Relaxed surfaces of Fe4Ga (I4/m)

Miller indices refer to the conventional cell with roughly a = 5.6 Å, c = 3.8 Å. A slab's termination, or an adsorbate's site, needn't be the most stable one. Unless it was free, the lattice is the bulk crystal's, which may come from another functional.

A (121) slab (20 Fe and 5 Ga atoms, net moment 53.3 μB), relaxed in r2SCAN:
25
Lattice="4.4047 0 0 -1.7924 6.5774 0 0 0 22.5728" pbc="T T F"
Ga 1.093 3.697 6.882
Fe 1.233 6.322 7.043
Fe 0.974 1.045 7.087
Fe 3.22 2.33 7.226
Fe -1.046 4.987 7.188
Fe 0.456 5.225 9.133
Fe 2.364 1.24 9.235
Fe 0.297 2.595 9.159
Fe 2.564 3.885 9.188
Ga -1.694 6.537 9.196
Fe 1.587 0.174 11.301
Fe 3.878 1.5 11.291
Ga 1.742 2.807 11.286
Fe -0.395 4.115 11.282
Fe 1.896 5.44 11.272
Fe 1.119 4.374 13.338
Fe 3.027 0.389 13.439
Fe 0.92 1.73 13.385
Fe 3.186 3.019 13.413
Ga -1.02 5.655 13.377
Fe 0.263 3.284 15.347
Fe 0.125 0.627 15.385
Fe 2.509 4.569 15.485
Fe 0.458 5.87 15.53
Ga 2.39 1.918 15.691

A (121) slab with O added as an adsorbate (40 Fe, 10 Ga and 1 O atoms, net moment 106.7 μB), relaxed in r2SCAN with the first 30 atoms held:
51
Lattice="2.6123 6.5774 0 -8.8095 0 0 0 0 22.5728" pbc="T T F"
Ga -3.312 3.697 5.632
Ga 1.093 3.697 5.632
Fe -7.836 1.045 5.837
Fe -3.431 1.045 5.837
Fe -3.172 6.322 5.793
Fe 1.233 6.322 5.793
Fe -5.451 4.987 5.938
Fe -1.046 4.987 5.938
Fe -5.59 2.33 5.976
Fe -1.185 2.33 5.976
Fe -4.108 2.595 7.909
Fe 0.297 2.595 7.909
Fe -6.246 3.885 7.938
Fe -1.841 3.885 7.938
Fe -3.949 5.225 7.883
Fe 0.456 5.225 7.883
Ga -6.099 6.537 7.946
Ga -1.694 6.537 7.946
Fe -6.446 1.24 7.985
Fe -2.041 1.24 7.985
Fe -4.931 1.5 10.041
Fe -0.527 1.5 10.041
Ga -7.068 2.807 10.036
Ga -2.663 2.807 10.036
Fe -4.8 4.115 10.032
Fe -0.395 4.115 10.032
Fe -2.509 5.44 10.022
Fe 1.896 5.44 10.022
Fe -7.222 0.174 10.051
Fe -2.817 0.174 10.051
Fe -5.799 0.414 12.145
Fe -3.522 1.75 12.112
Fe -1.234 3.053 12.123
Fe -3.309 4.388 12.087
Fe 1.096 4.395 12.095
Ga -5.457 5.668 12.138
Ga -1.037 5.678 12.132
Fe -1.413 0.42 12.208
Fe -7.92 1.719 12.156
Fe -5.655 3.049 12.18
Fe 0.228 3.236 14.043
Fe -4.304 0.662 14.119
Fe -4.175 3.3 14.124
Fe -1.911 4.591 14.23
Fe -3.922 5.897 14.218
Fe 0.105 0.626 14.259
Ga -2.071 1.992 14.339
Fe -6.296 4.49 14.293
Fe 0.357 5.869 14.323
Ga -6.437 1.911 14.423
O 1.923 5.891 15.372

A (121) slab with O added as an adsorbate (40 Fe, 10 Ga and 1 O atoms, net moment 106.1 μB), relaxed in r2SCAN with the first 30 atoms held:
51
Lattice="2.6123 6.5774 0 -8.8095 0 0 0 0 22.5728" pbc="T T F"
Ga -3.312 3.697 5.632
Ga 1.093 3.697 5.632
Fe -7.836 1.045 5.837
Fe -3.431 1.045 5.837
Fe -3.172 6.322 5.793
Fe 1.233 6.322 5.793
Fe -5.451 4.987 5.938
Fe -1.046 4.987 5.938
Fe -5.59 2.33 5.976
Fe -1.185 2.33 5.976
Fe -4.108 2.595 7.909
Fe 0.297 2.595 7.909
Fe -6.246 3.885 7.938
Fe -1.841 3.885 7.938
Fe -3.949 5.225 7.883
Fe 0.456 5.225 7.883
Ga -6.099 6.537 7.946
Ga -1.694 6.537 7.946
Fe -6.446 1.24 7.985
Fe -2.041 1.24 7.985
Fe -4.931 1.5 10.041
Fe -0.527 1.5 10.041
Ga -7.068 2.807 10.036
Ga -2.663 2.807 10.036
Fe -4.8 4.115 10.032
Fe -0.395 4.115 10.032
Fe -2.509 5.44 10.022
Fe 1.896 5.44 10.022
Fe -7.222 0.174 10.051
Fe -2.817 0.174 10.051
Fe -5.924 0.527 12.149
Fe -8.037 1.869 12.122
Fe -5.716 3.177 12.13
Fe -3.41 4.507 12.085
Ga -5.576 5.795 12.143
Fe -1.535 0.544 12.163
Fe -3.625 1.866 12.154
Fe -1.308 3.166 12.184
Fe 0.991 4.492 12.155
Ga -1.147 5.805 12.155
Fe -0.198 1.024 14.112
Fe -4.464 3.61 14.119
Fe -4.581 0.942 14.171
Fe -2.269 4.9 14.188
Ga -6.703 2.227 14.272
Fe -0.104 3.644 14.294
Fe -6.539 4.966 14.307
Fe -4.277 6.241 14.263
Ga -2.343 2.272 14.434
Fe 0.154 6.263 14.359
O 0.774 4.854 15.438

A (121) slab (40 Fe and 10 Ga atoms, net moment 106.6 μB), relaxed in r2SCAN with the first 30 atoms held:
50
Lattice="2.6123 6.5774 0 -8.8095 0 0 0 0 22.5728" pbc="T T F"
Ga -3.312 3.697 5.632
Ga 1.093 3.697 5.632
Fe -7.836 1.045 5.837
Fe -3.431 1.045 5.837
Fe -3.172 6.322 5.793
Fe 1.233 6.322 5.793
Fe -5.451 4.987 5.938
Fe -1.046 4.987 5.938
Fe -5.59 2.33 5.976
Fe -1.185 2.33 5.976
Fe -4.108 2.595 7.909
Fe 0.297 2.595 7.909
Fe -6.246 3.885 7.938
Fe -1.841 3.885 7.938
Fe -3.949 5.225 7.883
Fe 0.456 5.225 7.883
Ga -6.099 6.537 7.946
Ga -1.694 6.537 7.946
Fe -6.446 1.24 7.985
Fe -2.041 1.24 7.985
Fe -4.931 1.5 10.041
Fe -0.527 1.5 10.041
Ga -7.068 2.807 10.036
Ga -2.663 2.807 10.036
Fe -4.8 4.115 10.032
Fe -0.395 4.115 10.032
Fe -2.509 5.44 10.022
Fe 1.896 5.44 10.022
Fe -7.222 0.174 10.051
Fe -2.817 0.174 10.051
Fe -7.904 1.727 12.14
Fe -3.501 1.733 12.131
Fe -3.291 4.377 12.089
Fe 1.108 4.373 12.092
Ga -5.436 5.654 12.129
Ga -1.03 5.656 12.127
Fe -5.794 0.39 12.189
Fe -1.394 0.388 12.195
Fe -5.636 3.02 12.161
Fe -1.227 3.019 12.161
Fe -4.305 0.636 14.134
Fe 0.097 0.63 14.146
Fe -4.175 3.292 14.089
Fe 0.228 3.288 14.101
Fe -6.333 4.576 14.242
Fe -1.929 4.579 14.241
Fe -3.974 5.879 14.283
Fe 0.426 5.872 14.288
Ga -6.446 1.926 14.44
Ga -2.044 1.924 14.435

A (100) slab (16 Fe and 4 Ga atoms, net moment 43 μB), relaxed in r2SCAN:
20
Lattice="3.9169 0 0 0 5.5797 0 0 0 24.762" pbc="T T F"
Fe 0 3.166 7.358
Fe 1.958 1.661 7.851
Ga 0 0.075 8.002
Fe 1.958 4.036 8.595
Fe 0 2.161 9.458
Fe 1.958 0.513 9.984
Fe 0 4.492 10.294
Ga 1.958 2.858 10.899
Fe 0 1.053 11.618
Fe 1.958 4.974 12.241
Fe 0 3.395 12.521
Fe 1.958 1.737 13.144
Ga 0 5.512 13.863
Fe 1.958 3.878 14.468
Fe 0 2.277 14.778
Fe 1.958 0.629 15.304
Fe 0 4.334 16.167
Ga 1.958 2.715 16.76
Fe 0 1.128 16.911
Fe 1.958 5.203 17.404

A (110) slab (12 Fe and 3 Ga atoms, net moment 32.3 μB), relaxed in r2SCAN with the first 5 atoms held:
15
Lattice="3.9169 0 0 1.9585 3.9454 0 0 0 25.1912" pbc="T T F"
Ga 1.958 0 11.015
Fe 3.917 1.568 11.8
Fe 1.958 3.16 12.583
Fe 1.958 0.785 13.393
Fe 3.917 2.378 14.176
Ga 3.917 0.577 7.083
Fe 1.958 2.035 7.718
Fe 3.917 3.464 8.43
Fe 3.917 0.985 9.469
Fe 1.958 2.466 10.151
Ga 3.917 0.011 14.939
Fe 1.958 1.613 15.707
Fe 3.917 3.293 16.65
Fe 3.917 0.874 17.282
Fe 1.958 2.31 17.956

A (211) slab (20 Fe and 5 Ga atoms, net moment 54.8 μB), relaxed in r2SCAN:
25
Lattice="4.4047 0 0 1.7924 6.5774 0 0 0 24.2426" pbc="T T F"
Fe 2.464 1.721 7.196
Fe 6.122 6.361 7.471
Ga 3.282 4.143 7.715
Fe 4.698 2.056 8.305
Fe 3.819 6.453 8.67
Fe 5.477 4.399 9.008
Fe 2.568 2.275 9.573
Ga 4.224 0.171 10.02
Fe 3.263 4.625 10.372
Fe 4.842 2.604 10.805
Fe 2.009 0.425 11.301
Fe 5.511 4.898 11.692
Ga 2.663 2.807 12.121
Fe 4.221 0.716 12.551
Fe 3.318 5.189 12.942
Fe 4.889 3.011 13.438
Fe 2.063 0.989 13.871
Ga 5.507 5.444 14.222
Fe 2.759 3.339 14.67
Fe 4.254 1.216 15.234
Fe 3.3 5.738 15.572
Fe 5.033 3.558 15.938
Ga 2.045 1.471 16.527
Fe 5.402 5.831 16.771
Fe 2.863 3.894 17.047

A (310) slab (24 Fe and 6 Ga atoms, net moment 64.9 μB), relaxed in r2SCAN:
30
Lattice="3.9169 0 0 1.9585 8.8222 0 0 0 22.9847" pbc="T T F"
Ga 3.917 7.137 6.982
Fe 1.958 1.58 7.062
Fe 1.958 8.804 7.094
Fe 3.917 3.399 7.175
Fe 1.958 5.472 7.199
Fe 3.917 1.699 8.814
Ga 1.958 3.493 8.809
Fe 3.917 5.308 8.799
Fe 1.958 0.005 8.908
Fe 1.958 7.134 8.863
Fe 3.917 3.479 10.539
Fe 1.958 1.761 10.633
Fe 1.958 5.276 10.573
Fe 3.917 7.092 10.624
Ga 3.917 0.033 10.679
Ga 3.917 5.26 12.305
Fe 1.958 0.017 12.412
Fe 3.917 1.814 12.445
Fe 1.958 3.532 12.352
Fe 1.958 7.024 12.361
Fe 1.958 5.289 14.077
Fe 3.917 6.981 14.121
Ga 1.958 1.8 14.175
Fe 3.917 3.594 14.171
Fe 1.958 8.807 14.186
Fe 3.917 1.894 15.809
Fe 3.917 8.644 15.786
Fe 1.958 3.713 15.923
Fe 3.917 5.311 15.891
Ga 1.958 6.979 16.003
